Relaxed structures from a DFT study of these cases:
- an O vacancy with added N near the interface of amorphous HfO2 on amorphous InGa3Zn2O8
- an O vacancy near the interface of amorphous HfO2 on amorphous InGa3Zn2O8

They can include metastable forms and reference structures, such as a clean host or a free molecule. Learned potentials proposed many of the starting structures, and made any amorphous part.

A periodic cell (Ga30Hf40In10NO159Zn20, charge +2, net moment 1 μB), relaxed in r2SCAN:
260
Lattice="11 0 0 0 11 0 0 0 25.96" pbc="T T T"
O 0.814 1.299 0.417
O 5.796 8.707 0.404
Ga 1.641 9.285 0.517
Zn 7.322 3.811 0.62
O 4.154 10.925 0.649
O 4.408 5.709 0.741
O 9.864 5.928 0.659
O 0.114 8.233 0.687
O 3.174 8.356 0.92
O 8.026 9.594 1.138
In 10.111 2.56 1.168
Zn 7.313 7.596 1.234
Zn 4.857 1.574 1.34
O 1.628 5.763 1.43
O 7.153 5.656 1.553
Zn 7.439 0.354 1.726
Ga 4.61 9.462 1.891
O 6.035 2.905 1.976
Ga 0.129 6.744 2.019
In 9.922 9.622 1.957
O 1.067 10.292 1.987
O 9.306 0.81 2.239
Ga 1.508 1.164 2.197
Zn 5.462 4.89 2.184
O 8.653 3.588 2.32
O 3.251 1.748 2.449
Ga 8.775 5.495 2.55
O 9.121 7.558 2.485
O 0.644 2.801 2.611
In 3.114 6.696 2.573
O 4.998 7.766 2.862
O 5.879 10.905 2.878
O 1.316 7.796 3.115
O 10.528 5.516 3.325
Zn 7.337 2.789 3.518
O 4.094 4.893 3.546
O 3.469 9.855 3.453
Zn 3.045 3.229 3.609
Ga 1.607 9.54 3.74
Zn 4.065 0.575 3.962
Ga 0.308 4.024 3.957
O 1.17 0.552 4.114
O 9.937 9.69 4.081
O 8.092 5.894 4.318
In 10.031 0.806 4.426
In 8.865 7.867 4.542
Ga 6.751 10.529 4.476
Ga 5.244 7.79 4.676
O 6.915 8.754 4.745
O 7.942 0.946 4.857
O 1.897 4.262 4.852
O 3.233 6.958 4.913
O 10.231 2.924 5.012
O 6.466 3.442 5.062
O 3.563 1.929 5.209
Ga 3.478 5.197 5.37
Ga 7.059 5.082 5.547
O 1.546 9.311 5.611
O 5.66 6.29 5.684
O 5.733 0.216 5.862
In 1.786 1.098 6.081
Zn 4.943 2.827 6.227
Ga 2.663 8.054 6.258
O 9.675 7.807 6.442
O 4.505 8.617 6.391
O 10.72 0.293 6.524
Zn 10.86 9.302 6.612
Ga 7.418 1.11 6.708
Ga 10.396 3.337 6.796
O 4.038 4.457 6.952
Ga 4.728 10.315 7.111
O 7.826 5.146 7.25
O 0.974 2.547 7.351
O 10.463 5.066 7.352
Zn 5.629 7.155 7.401
O 3.013 10.955 7.394
O 8.998 2.269 7.516
O 6.247 2.258 7.557
Ga 9.068 6.533 7.624
O 8.256 10.709 7.7
O 1.979 7.357 7.782
Ga 9.86 0.591 8.183
O 7.36 7.598 8.216
Zn 0.866 5.814 8.347
O 0.362 9.779 8.618
O 5.771 10.381 8.586
In 7.648 3.568 8.667
Ga 7.423 9.383 8.83
Ga 4.18 4.618 8.886
O 4.535 6.601 8.912
Ga 2.162 10.278 8.909
Zn 1.742 2.617 9.034
Zn 5.448 1.464 9.187
O 3.75 2.805 9.175
O 10.172 6.866 9.204
Ga 2.835 7.335 9.494
O 2.352 5.416 9.646
O 3.452 9.127 9.552
O 6.004 4.572 9.666
O 1.934 0.724 9.971
O 9.88 0.987 10.001
Ga 10.697 8.663 9.986
O 7.153 2.018 10.072
O 8.927 9.315 10.088
In 6.32 6.623 10.202
O 8.852 4.147 10.421
O 6.415 8.822 10.479
O 1.31 7.825 10.608
Ga 9.546 5.853 10.692
Ga 4.834 9.839 10.676
O 4.835 0.655 10.803
O 1.136 3.1 10.779
Ga 8.299 0.931 11.008
Zn 0.451 0.439 11.12
In 3.303 1.956 11.207
O 8.148 6.859 11.193
Zn 7.187 3.484 11.504
Ga 1.853 4.747 11.464
O 3.58 3.991 11.697
O 10.964 5.295 11.704
Ga 7.955 8.813 11.675
O 5.067 6.656 11.874
O 0.061 9.598 11.866
In 10.244 3.161 12.035
O 7.734 10.679 12.22
O 4.454 9.296 12.371
O 8.329 2.124 12.489
Ga 1.131 8.046 12.497
Ga 4.754 5.034 12.554
O 10.955 1.298 12.798
O 2.126 6.324 12.825
O 2.794 0.924 12.932
O 6.319 4.182 12.998
Zn 5.695 8.041 13.162
O 1.316 3.727 13.31
O 10.595 7.382 13.411
O 7.587 8.258 13.374
Zn 10.387 10.434 13.47
Zn 3.456 10.218 13.61
O 9.738 4.2 13.871
Hf 0.288 5.512 13.89
Hf 7.45 0.844 14.084
Hf 1.532 1.925 14.089
O 2.094 8.622 14.075
O 4.375 5.237 14.415
Zn 8.944 7.45 14.472
O 5.749 2.078 14.722
Hf 3.223 6.927 14.686
O 8.965 10.713 14.749
Hf 5.885 4.064 15.045
O 4.964 7.947 14.962
O 0.614 10.917 15.058
O 6.149 10.642 15.204
O 8.458 2.166 15.371
O 1.745 5.642 15.363
O 2.995 2.368 15.497
O 3.362 10.544 15.514
O 0.3 2.365 15.693
O 7.477 5.074 15.673
O 10.192 5.929 15.673
Hf 9.296 4.05 15.896
Hf 9.975 0.911 16.105
Hf 4.636 0.984 16.083
O 8.048 7.906 16.111
Hf 1.628 9.511 16.134
Hf 6.246 8.891 16.34
O 2.757 7.678 16.586
O 0.076 8.149 16.665
Hf 1.889 3.019 17.136
O 5.524 4.079 17.076
Hf 0.809 6.255 17.059
O 0.078 4.149 17.169
O 6.019 1.26 17.547
O 5.609 7.228 17.54
O 10.258 10.447 17.481
Hf 9.232 8.598 17.632
O 8.582 4.372 17.841
Hf 6.944 5.645 17.783
O 5.03 9.757 17.828
O 7.603 9.81 17.759
O 3.591 1.914 17.874
O 9.613 1.909 17.898
O 2.242 10.079 17.908
O 2.319 4.838 18.001
Hf 3.815 8.102 18.383
O 1.147 1.762 18.52
O 8.325 6.989 18.662
Hf 5.377 2.87 18.764
O 10.902 5.829 18.912
Hf 10.185 3.727 18.989
O 1.789 7.532 18.965
Hf 6.523 10.987 19.116
Hf 10.19 0.472 19.247
Hf 2.789 0.524 19.276
O 6.328 4.756 19.522
O 10.254 8.563 19.48
O 3.971 6.431 19.6
O 7.05 2.178 19.704
Hf 1.917 5.633 19.881
O 4.75 0.943 19.969
O 3.397 9.419 20.065
O 8.442 10.844 20.057
O 0.898 10.829 20.186
O 0.899 3.912 20.336
Hf 9.564 6.737 20.275
O 4.301 3.463 20.395
Hf 1.149 8.821 20.421
O 10.011 2.127 20.468
O 9.118 4.733 20.497
O 6.241 9.695 20.74
O 2.495 1.581 21.131
Hf 7.622 3.5 21.142
Hf 4.838 5.351 21.152
O 0.47 6.875 21.26
Hf 0.702 2.295 21.555
O 8.339 7.667 21.608
O 2.792 5.666 21.717
Hf 4.528 9.073 21.839
Hf 8.116 9.726 21.76
O 5.333 7.206 21.945
O 10.229 9.671 21.946
Hf 4.334 1.983 21.967
O 6.732 5.051 22.071
O 2.333 8.567 22.118
O 6.373 2.196 22.324
O 4.516 10.941 22.602
O 8.792 3.075 22.824
O 4.34 3.933 22.851
Hf 1.714 6.831 23.004
Hf 7.134 6.804 23.146
O 0.676 3.477 23.168
O 0.533 1.014 23.28
O 6.838 8.913 23.266
O 8.218 0.089 23.396
O 8.957 5.872 23.71
Hf 0.002 10.096 23.684
O 0.451 8.159 23.937
O 3.314 1.608 23.981
Hf 7.489 1.942 23.982
O 4.171 8.805 24.019
Hf 9.967 4.192 24.121
O 0.409 5.786 24.377
O 5.696 6.148 24.453
O 2.94 6.235 24.57
Hf 3.861 10.734 24.581
Hf 1.5 2.194 24.73
Hf 4.564 4.424 24.726
O 6.041 0.371 24.838
O 1.873 10.247 24.909
O 9.607 9.601 24.987
Hf 7.58 9.657 25.02
O 6.118 3.247 25.056
Hf 9.965 7.236 25.103
O 7.941 7.632 25.135
O 8.787 2.981 25.403
O 2.814 3.671 25.457
Hf 4.463 7.393 25.484
O 0.249 3.663 25.678
Ga 1.622 5.093 25.719
N 6.901 0.853 25.81

A periodic cell (Ga30Hf40In10NO159Zn20, charge +3), relaxed in r2SCAN:
260
Lattice="11 0 0 0 11 0 0 0 25.96" pbc="T T T"
O 0.796 1.283 0.444
O 5.94 8.625 0.374
Ga 1.675 9.325 0.48
O 3.975 10.795 0.637
Zn 7.27 3.088 0.75
O 4.42 5.671 0.712
O 0.233 8.093 0.678
O 9.722 5.984 0.825
O 3.161 8.292 0.982
O 7.961 10.664 1.078
In 10.141 2.518 1.185
O 1.663 5.65 1.426
Zn 4.874 1.3 1.496
O 7.057 5.69 1.573
In 9.875 9.672 1.742
Zn 6.823 7.709 1.923
Ga 0.224 6.652 2.007
O 1.008 10.256 1.956
O 5.905 2.796 2.057
Zn 5.388 4.697 2.126
Ga 4.31 9.525 2.062
N 7.95 0.483 2.229
Ga 1.488 1.116 2.264
O 8.585 3.515 2.262
O 8.681 8.038 2.324
O 9.408 0.779 2.391
O 3.212 1.675 2.478
Ga 8.74 5.402 2.474
O 0.627 2.804 2.615
In 3.097 6.655 2.659
O 5.48 10.851 2.816
O 5.029 7.835 2.877
O 1.268 7.697 3.156
O 10.462 5.526 3.304
O 4.071 4.88 3.522
Zn 7.336 2.6 3.556
Zn 3.052 3.182 3.591
O 3.205 9.778 3.581
Ga 1.3 9.486 3.812
Ga 6.968 10.645 3.876
Ga 0.277 4.026 3.956
O 10.203 9.645 3.98
Zn 4.037 0.454 4.134
O 8.072 6.033 4.143
O 1.123 0.594 4.158
In 8.922 7.971 4.456
O 6.988 8.919 4.544
In 10.047 0.785 4.619
Ga 5.346 7.942 4.714
O 1.877 4.258 4.806
O 7.941 0.947 4.901
O 6.45 3.575 4.916
O 3.235 6.914 4.901
O 10.209 2.967 5.041
O 3.583 1.986 5.219
Ga 3.434 5.159 5.359
Ga 7.129 5.16 5.443
O 5.635 0.11 5.59
O 5.795 6.421 5.633
O 1.446 9.245 5.674
In 1.817 1.201 6.098
Zn 5.044 2.883 6.141
Ga 2.633 8.023 6.212
O 9.6 7.899 6.412
O 4.486 8.591 6.357
O 10.802 0.359 6.626
Ga 7.117 0.694 6.67
Ga 10.48 3.461 6.806
Zn 10.857 9.314 6.782
O 4.138 4.507 6.913
Ga 4.676 10.315 6.965
O 7.891 5.152 7.147
O 10.544 5.225 7.228
O 1.117 2.741 7.298
O 6.327 2.194 7.434
Zn 5.63 7.118 7.392
O 3.008 10.969 7.366
Ga 9.096 6.561 7.576
O 8.381 10.678 7.65
O 9.217 2.455 7.69
O 2.035 7.354 7.785
Ga 9.819 0.757 8.198
O 7.372 7.58 8.22
O 5.957 10.507 8.237
Zn 0.89 5.855 8.365
In 7.666 3.553 8.58
O 0.432 9.736 8.667
Ga 7.479 9.379 8.783
Ga 4.204 4.625 8.859
O 4.555 6.6 8.912
Ga 2.204 10.287 8.905
Zn 1.746 2.641 9.032
Zn 5.45 1.486 9.095
O 3.782 2.814 9.15
O 10.184 6.883 9.204
Ga 2.867 7.348 9.491
O 3.522 9.143 9.522
O 6.046 4.579 9.597
O 2.371 5.42 9.646
O 1.944 0.743 9.954
O 9.862 0.976 10.046
O 7.134 2.03 10.029
Ga 10.722 8.666 10.018
O 8.94 9.316 10.089
In 6.351 6.635 10.162
O 8.847 4.167 10.419
O 6.404 8.894 10.393
O 1.362 7.836 10.625
O 4.826 0.616 10.678
Ga 9.542 5.869 10.683
Ga 4.811 9.815 10.749
O 1.13 3.104 10.772
Ga 8.257 0.95 11.002
Zn 0.458 0.452 11.107
In 3.339 1.952 11.175
O 8.144 6.884 11.19
Zn 7.178 3.518 11.447
Ga 1.856 4.746 11.451
Ga 7.935 8.842 11.647
O 3.59 3.992 11.677
O 10.97 5.312 11.699
O 5.097 6.676 11.842
O 0.087 9.606 11.868
In 10.225 3.166 12.002
O 7.681 10.699 12.211
O 4.466 9.291 12.43
O 8.306 2.141 12.479
Ga 4.754 5.056 12.523
Ga 1.155 8.054 12.505
O 10.973 1.319 12.797
O 2.143 6.339 12.842
O 2.839 0.95 12.926
O 6.314 4.189 12.969
Zn 5.714 8.009 13.185
O 1.341 3.752 13.298
O 10.613 7.398 13.417
O 7.594 8.288 13.355
Zn 10.403 10.453 13.461
Zn 3.454 10.238 13.641
O 9.752 4.196 13.867
Hf 0.29 5.519 13.878
Hf 7.451 0.855 14.071
Hf 1.552 1.956 14.065
O 2.104 8.635 14.096
O 4.377 5.254 14.388
Zn 8.955 7.497 14.456
O 5.756 2.085 14.705
Hf 3.218 6.926 14.695
O 8.973 10.733 14.733
Hf 5.879 4.072 15.008
O 4.963 7.948 14.977
O 0.611 10.911 15.056
O 6.147 10.655 15.22
O 8.468 2.184 15.364
O 1.742 5.637 15.37
O 3.013 2.399 15.491
O 3.364 10.564 15.541
O 0.341 2.356 15.696
O 7.458 5.093 15.661
O 10.185 5.948 15.665
Hf 9.27 4.082 15.877
Hf 9.981 0.928 16.093
Hf 4.635 1.015 16.076
O 8.035 7.94 16.096
Hf 1.621 9.517 16.128
Hf 6.228 8.906 16.348
O 2.74 7.675 16.603
O 0.066 8.161 16.675
Hf 0.794 6.262 17.048
Hf 1.882 3.034 17.125
O 5.516 4.069 17.054
O 0.056 4.155 17.16
O 5.579 7.232 17.549
O 10.232 10.461 17.479
O 6.003 1.264 17.562
Hf 9.216 8.614 17.62
O 8.56 4.388 17.843
Hf 6.902 5.645 17.769
O 7.589 9.819 17.781
O 3.573 1.926 17.873
O 9.595 1.914 17.898
O 5.021 9.755 17.867
O 2.233 10.082 17.912
O 2.293 4.856 18.019
Hf 3.785 8.118 18.392
O 1.131 1.785 18.523
O 8.293 7.006 18.654
Hf 5.36 2.878 18.756
O 10.877 5.838 18.907
Hf 10.156 3.721 18.97
O 1.759 7.554 18.997
Hf 6.484 10.968 19.127
Hf 10.139 0.471 19.25
Hf 2.748 0.539 19.262
O 6.268 4.775 19.504
O 10.216 8.591 19.502
O 3.943 6.467 19.645
O 7.025 2.201 19.724
Hf 1.883 5.646 19.892
O 4.719 0.959 19.971
O 3.351 9.443 20.085
O 8.399 10.861 20.1
Hf 9.548 6.735 20.226
O 0.854 10.842 20.183
O 0.856 3.924 20.346
O 4.256 3.47 20.394
O 9.966 2.137 20.466
O 9.094 4.734 20.515
Hf 1.122 8.842 20.452
O 6.219 9.648 20.736
O 2.45 1.588 21.138
Hf 4.807 5.332 21.142
Hf 7.63 3.478 21.165
O 0.427 6.881 21.266
Hf 0.66 2.305 21.549
O 2.742 5.658 21.746
O 8.391 7.646 21.678
Hf 4.49 9.083 21.83
Hf 8.122 9.731 21.796
Hf 4.286 1.984 21.933
O 6.726 5.067 22.039
O 5.29 7.186 22.02
O 10.198 9.712 21.999
O 2.333 8.522 22.133
O 6.349 2.114 22.328
O 4.449 10.943 22.526
O 8.733 2.976 22.848
O 4.372 3.948 22.862
Hf 1.645 6.843 22.997
Hf 7.062 6.877 23.037
O 0.654 3.477 23.175
O 0.449 1.032 23.307
O 6.803 8.995 23.264
O 8.414 0.015 23.527
Hf 10.796 10.185 23.807
O 0.277 8.199 23.875
O 3.313 1.621 23.966
Hf 7.359 1.769 23.982
Hf 9.91 4.041 24.141
O 8.666 5.607 24.084
O 4.188 8.82 24.066
O 0.293 5.79 24.396
O 5.778 6.113 24.547
O 2.908 6.266 24.573
Hf 3.994 10.789 24.559
Hf 1.494 2.129 24.74
O 6.087 0.303 24.84
Hf 4.547 4.371 24.755
O 1.809 10.253 24.853
O 7.975 7.677 24.99
O 6.122 3.183 25.088
Hf 9.983 7.291 25.169
Hf 7.408 9.697 25.164
O 8.756 2.65 25.419
O 2.766 3.67 25.405
O 9.577 9.57 25.361
Hf 4.428 7.415 25.522
O 0.189 3.641 25.682
Ga 1.597 5.088 25.673
Zn 7.453 5.845 25.696

A periodic cell (Ga30Hf40In10NO159Zn20, charge +4, net moment 1 μB), relaxed in HSE06:
260
Lattice="11 0 0 0 11 0 0 0 25.96" pbc="T T T"
O 5.991 8.591 0.332
O 0.857 1.368 0.452
Ga 1.666 9.313 0.481
O 4.418 5.697 0.732
O 0.214 8.097 0.682
O 4.127 10.813 0.676
Zn 7.332 2.873 0.768
O 9.725 5.979 0.812
O 3.188 8.324 0.964
In 10.236 2.688 1.138
O 7.753 10.552 1.194
O 1.662 5.657 1.384
N 8.075 0.786 1.463
Zn 4.896 1.329 1.572
O 7.066 5.694 1.565
In 9.84 9.623 1.724
Zn 6.814 7.688 1.905
O 0.98 10.267 1.944
O 9.355 0.793 1.958
Ga 0.222 6.63 1.99
O 5.94 2.811 2.108
Zn 5.401 4.697 2.109
Ga 4.357 9.543 2.079
Ga 1.467 1.129 2.242
O 8.615 3.51 2.269
O 8.67 7.995 2.357
O 3.191 1.7 2.496
Ga 8.719 5.407 2.482
In 3.112 6.651 2.581
O 0.626 2.817 2.659
O 5.033 7.857 2.87
O 5.519 10.891 2.987
O 1.286 7.68 3.121
O 10.446 5.523 3.294
O 4.058 4.898 3.522
O 3.191 9.79 3.542
Zn 7.344 2.665 3.594
Zn 2.995 3.216 3.619
Ga 1.298 9.464 3.762
O 10.136 9.684 3.915
Ga 0.248 4.04 3.998
Zn 3.862 0.506 4.069
O 1.106 0.594 4.155
O 8.044 5.999 4.175
Ga 6.653 10.597 4.37
In 8.862 7.966 4.463
In 10.051 0.739 4.614
Ga 5.243 7.839 4.732
O 6.907 8.833 4.664
O 7.945 0.934 4.763
O 1.853 4.319 4.824
O 3.292 6.99 4.887
O 10.179 2.928 5.031
O 6.474 3.511 5.037
O 3.518 1.955 5.259
Ga 3.43 5.216 5.352
Ga 7.102 5.143 5.487
O 1.427 9.237 5.622
O 5.729 6.353 5.68
O 5.768 0.23 5.878
In 1.769 1.129 6.137
Zn 4.951 2.888 6.213
Ga 2.659 8.088 6.223
O 9.611 7.838 6.374
O 4.498 8.655 6.374
O 10.719 0.267 6.59
Ga 7.36 1.077 6.709
Ga 10.36 3.379 6.815
Zn 10.877 9.228 6.782
O 4.034 4.514 6.92
Ga 4.732 10.336 7.121
O 7.865 5.152 7.184
O 10.475 5.117 7.302
O 0.926 2.565 7.364
Zn 5.63 7.14 7.423
O 2.99 10.918 7.368
O 6.242 2.283 7.537
O 8.972 2.288 7.502
Ga 9.054 6.566 7.598
O 8.25 10.718 7.676
O 2.007 7.37 7.754
Ga 9.801 0.651 8.196
O 7.366 7.608 8.204
Zn 0.858 5.86 8.335
In 7.619 3.603 8.645
O 5.788 10.407 8.57
O 0.393 9.753 8.661
Ga 7.419 9.385 8.824
Ga 4.162 4.651 8.876
O 4.525 6.627 8.923
Ga 2.174 10.292 8.93
Zn 1.735 2.649 9.039
Zn 5.445 1.508 9.19
O 3.736 2.841 9.156
O 10.161 6.888 9.183
Ga 2.826 7.356 9.483
O 5.994 4.617 9.609
O 2.343 5.432 9.63
O 3.454 9.143 9.565
O 1.928 0.753 9.958
O 9.858 0.995 10
Ga 10.694 8.674 10.025
O 7.145 2.06 10.065
O 8.92 9.332 10.079
In 6.306 6.636 10.224
O 8.837 4.175 10.385
O 6.403 8.834 10.461
O 1.311 7.817 10.613
Ga 9.534 5.868 10.671
Ga 4.832 9.855 10.687
O 4.806 0.669 10.773
O 1.109 3.123 10.779
Ga 8.28 0.972 11.007
Zn 0.44 0.464 11.107
In 3.297 1.973 11.198
O 8.142 6.882 11.168
Ga 1.837 4.764 11.449
Zn 7.224 3.522 11.51
O 3.559 4 11.685
O 10.945 5.312 11.701
Ga 7.936 8.846 11.652
O 5.068 6.652 11.889
O 0.07 9.604 11.851
In 10.259 3.181 12.053
O 7.708 10.718 12.204
O 4.468 9.318 12.377
O 8.355 2.152 12.482
Ga 1.138 8.046 12.497
Ga 4.733 5.031 12.552
O 10.975 1.313 12.798
O 2.121 6.33 12.829
O 2.81 0.956 12.928
O 6.298 4.178 12.99
Zn 5.695 8.051 13.163
O 1.306 3.743 13.307
O 7.585 8.292 13.343
O 10.607 7.4 13.42
Zn 10.415 10.454 13.463
Zn 3.45 10.239 13.599
O 9.74 4.216 13.879
Hf 0.289 5.527 13.886
Hf 7.458 0.85 14.078
Hf 1.545 1.947 14.083
O 2.102 8.627 14.075
O 4.372 5.237 14.412
Zn 8.94 7.499 14.437
O 5.763 2.084 14.722
Hf 3.227 6.928 14.682
O 8.977 10.733 14.731
Hf 5.883 4.068 15.03
O 4.968 7.943 14.968
O 0.618 10.915 15.061
O 6.157 10.654 15.215
O 8.479 2.178 15.363
O 1.75 5.653 15.36
O 3.009 2.385 15.499
O 3.368 10.557 15.514
O 0.336 2.357 15.706
O 7.466 5.077 15.685
O 10.206 5.934 15.679
Hf 9.288 4.073 15.889
Hf 9.983 0.922 16.09
Hf 4.639 0.996 16.07
O 8.053 7.937 16.092
Hf 1.644 9.511 16.117
Hf 6.243 8.892 16.335
O 2.759 7.677 16.588
O 0.087 8.158 16.679
Hf 0.813 6.256 17.044
Hf 1.891 3.023 17.131
O 5.531 4.073 17.075
O 0.079 4.151 17.168
O 5.606 7.224 17.545
O 10.227 10.457 17.475
O 6.004 1.253 17.557
Hf 9.233 8.607 17.61
Hf 6.926 5.63 17.774
O 5.032 9.742 17.846
O 7.595 9.802 17.768
O 3.584 1.917 17.872
O 9.62 1.915 17.892
O 8.585 4.384 17.852
O 2.244 10.072 17.907
O 2.309 4.848 18.012
Hf 3.812 8.1 18.376
O 1.148 1.769 18.531
O 8.323 6.999 18.649
Hf 5.371 2.86 18.752
O 10.913 5.828 18.917
Hf 10.185 3.717 18.972
O 1.793 7.535 18.986
Hf 6.5 10.954 19.101
Hf 10.17 0.474 19.233
Hf 2.767 0.525 19.254
O 6.308 4.743 19.523
O 10.243 8.582 19.497
O 3.969 6.441 19.633
O 7.037 2.179 19.709
Hf 1.909 5.633 19.883
O 4.735 0.946 19.968
O 3.381 9.423 20.07
O 8.424 10.847 20.073
Hf 9.579 6.73 20.21
O 0.876 10.835 20.183
O 0.887 3.91 20.34
O 4.284 3.461 20.398
Hf 1.158 8.836 20.423
O 9.999 2.129 20.452
O 9.121 4.73 20.514
O 6.238 9.644 20.716
O 2.486 1.567 21.136
Hf 7.629 3.487 21.118
Hf 4.819 5.326 21.139
O 0.457 6.9 21.262
Hf 0.697 2.285 21.524
O 2.762 5.67 21.746
O 8.408 7.634 21.66
Hf 8.148 9.714 21.748
Hf 4.52 9.086 21.819
Hf 4.321 1.963 21.917
O 6.736 5.064 22.038
O 5.3 7.179 22.018
O 10.206 9.709 22.009
O 2.357 8.544 22.12
O 6.382 2.118 22.313
O 4.477 10.934 22.544
O 8.757 2.977 22.797
O 4.404 3.932 22.859
Hf 1.669 6.876 22.975
Hf 7.082 6.856 23.009
O 0.708 3.456 23.147
O 6.811 8.984 23.209
O 0.48 1.023 23.309
O 8.455 10.992 23.509
Hf 10.764 10.216 23.806
Hf 7.411 1.788 23.945
O 0.301 8.247 23.913
O 3.364 1.619 23.976
Hf 9.947 4.041 24.071
O 8.699 5.598 24.063
O 4.217 8.83 24.069
O 0.317 5.812 24.343
O 5.805 6.095 24.555
O 2.924 6.284 24.566
Hf 4.03 10.789 24.573
Hf 1.548 2.144 24.714
Hf 4.61 4.343 24.734
O 6.152 0.303 24.806
O 8.017 7.667 24.92
O 1.859 10.295 24.904
O 6.177 3.151 25.108
Hf 10.009 7.263 25.14
Hf 7.408 9.661 25.061
O 8.843 2.707 25.352
O 2.824 3.683 25.39
O 9.542 9.631 25.422
Hf 4.452 7.414 25.507
O 0.26 3.695 25.616
Ga 1.661 5.115 25.619
Zn 7.494 5.814 25.683
